Relaxed structures: P21/c As2Se3(010) on C2/c SrSiO3(11-1)

3 cells of As2Se3(010) on 2 of SrSiO3(11-1), with [201] along [011]; the film is strained by +3.5% and −4.1% in the plane and +0.3% along its normal. The learned potential PET-MAD placed the film on the substrate, for up to three pairs of terminations. DFT then relaxed up to 6 Å on each side of the interface, with the rest of the substrate held and the rest of the film rigid, and the same atoms of each slab alone.

The strained slab of P21/c As2Se3(010) alone (60 As and 90 Se atoms), relaxed in r2SCAN+rVV10:
150
Lattice="7.0199 10.9422 0 -7.1834 10.9422 0 0 0 38.4" pbc="T T F"
Se -0.217 2.708 7.59
Se -2.613 6.355 7.589
Se -5.006 10.002 7.589
Se 2.648 10.401 7.822
Se 0.253 14.048 7.822
Se -2.142 17.695 7.823
As -0.379 6.096 8.457
As -2.772 9.742 8.457
As -5.165 13.389 8.456
As 2.193 8.155 8.624
As -0.201 11.802 8.624
As -2.596 15.448 8.624
Se 5.925 10.017 8.653
Se 3.53 13.665 8.653
Se 1.136 17.312 8.652
As -1.306 2.656 9.704
Se 2.404 4.552 9.662
As -3.701 6.303 9.704
Se 0.01 8.2 9.662
As -6.095 9.951 9.704
Se -2.385 11.847 9.662
As -1.642 18.882 9.85
As 3.149 11.587 9.85
As 0.754 15.234 9.85
Se -0.877 4.908 10.486
Se -3.271 8.555 10.486
Se -5.665 12.203 10.486
Se 3.292 8.194 10.736
Se 0.899 11.841 10.735
Se -1.496 15.489 10.735
Se 5.883 10.655 12.588
Se 3.489 14.303 12.588
Se 1.094 17.95 12.588
Se 0.658 6.624 12.893
Se -1.737 10.271 12.893
Se -4.131 13.918 12.893
As 3.638 10.917 13.468
As 1.244 14.565 13.468
As -1.15 18.212 13.468
Se -0.247 3.346 13.701
Se -2.642 6.994 13.701
As 1.062 8.885 13.666
Se -5.036 10.641 13.701
As -1.332 12.532 13.666
As -3.727 16.18 13.666
Se 3.262 8.82 14.686
Se 0.867 12.467 14.686
As 4.574 14.367 14.723
Se -1.527 16.114 14.686
As 2.18 18.014 14.723
As -0.215 21.661 14.723
As 0.127 5.441 14.923
As -2.267 9.089 14.923
As -4.662 12.736 14.923
Se 4.17 12.104 15.495
Se 1.775 15.752 15.495
Se -0.619 19.399 15.495
Se 2.371 5.188 15.804
Se -0.023 8.835 15.804
Se -2.418 12.483 15.804
Se -0.357 2.764 17.594
Se -2.752 6.412 17.594
Se -5.146 10.059 17.594
Se 2.471 10.444 17.898
Se 0.076 14.091 17.898
Se -2.318 17.738 17.898
As -0.511 6.148 18.477
As -2.905 9.796 18.477
As -5.3 13.443 18.477
As 2.061 8.182 18.675
Se 5.77 10.077 18.706
As -0.334 11.829 18.675
Se 3.375 13.724 18.706
As -2.728 15.476 18.675
Se 0.981 17.372 18.706
As -1.448 2.706 19.731
Se 2.259 4.601 19.695
As -3.842 6.353 19.731
Se -0.136 8.248 19.695
As -6.236 10 19.731
Se -2.53 11.895 19.695
As 3.002 11.626 19.927
As 0.607 15.274 19.927
As -1.787 18.921 19.927
Se -1.041 4.968 20.506
Se -3.435 8.615 20.506
Se -5.83 12.262 20.506
Se 3.154 8.236 20.81
Se 0.759 11.884 20.81
Se -1.635 15.531 20.81
Se 5.883 10.655 22.601
Se 3.489 14.303 22.601
Se 1.094 17.95 22.601
Se 0.658 6.624 22.906
Se -1.737 10.271 22.906
Se -4.131 13.918 22.906
As 3.638 10.917 23.482
As 1.244 14.565 23.482
As -1.15 18.212 23.482
Se -0.247 3.346 23.714
Se -2.642 6.994 23.714
As 1.062 8.885 23.68
Se -5.036 10.641 23.714
As -1.332 12.532 23.68
As -3.727 16.18 23.68
Se 3.262 8.82 24.7
Se 0.867 12.467 24.7
As 4.574 14.367 24.737
Se -1.527 16.114 24.7
As 2.18 18.014 24.737
As -0.215 21.661 24.737
As 0.127 5.441 24.937
As -2.267 9.089 24.937
As -4.662 12.736 24.937
Se 4.17 12.104 25.509
Se 1.775 15.752 25.509
Se -0.619 19.399 25.509
Se 2.371 5.188 25.817
Se -0.023 8.835 25.817
Se -2.418 12.483 25.817
Se -0.208 2.764 27.675
Se -2.603 6.411 27.675
Se -4.997 10.059 27.675
Se 2.619 10.395 27.898
Se 0.225 14.043 27.898
Se -2.17 17.69 27.898
As -0.362 6.115 28.58
As -2.757 9.762 28.58
As -5.151 13.41 28.58
As 2.202 8.146 28.704
As -0.193 11.793 28.704
As -2.587 15.441 28.704
Se 5.916 10.056 28.759
Se 3.521 13.704 28.759
Se 1.127 17.351 28.759
As -1.312 2.699 29.791
Se 2.41 4.569 29.75
As -3.707 6.346 29.791
Se 0.016 8.216 29.75
As -6.101 9.994 29.791
Se -2.378 11.864 29.75
As 3.139 11.577 29.923
As 0.744 15.225 29.923
As -1.65 18.872 29.923
Se -0.901 4.945 30.607
Se -3.295 8.592 30.607
Se -5.689 12.24 30.607
Se 3.3 8.226 30.812
Se 0.906 11.873 30.812
Se -1.489 15.52 30.812
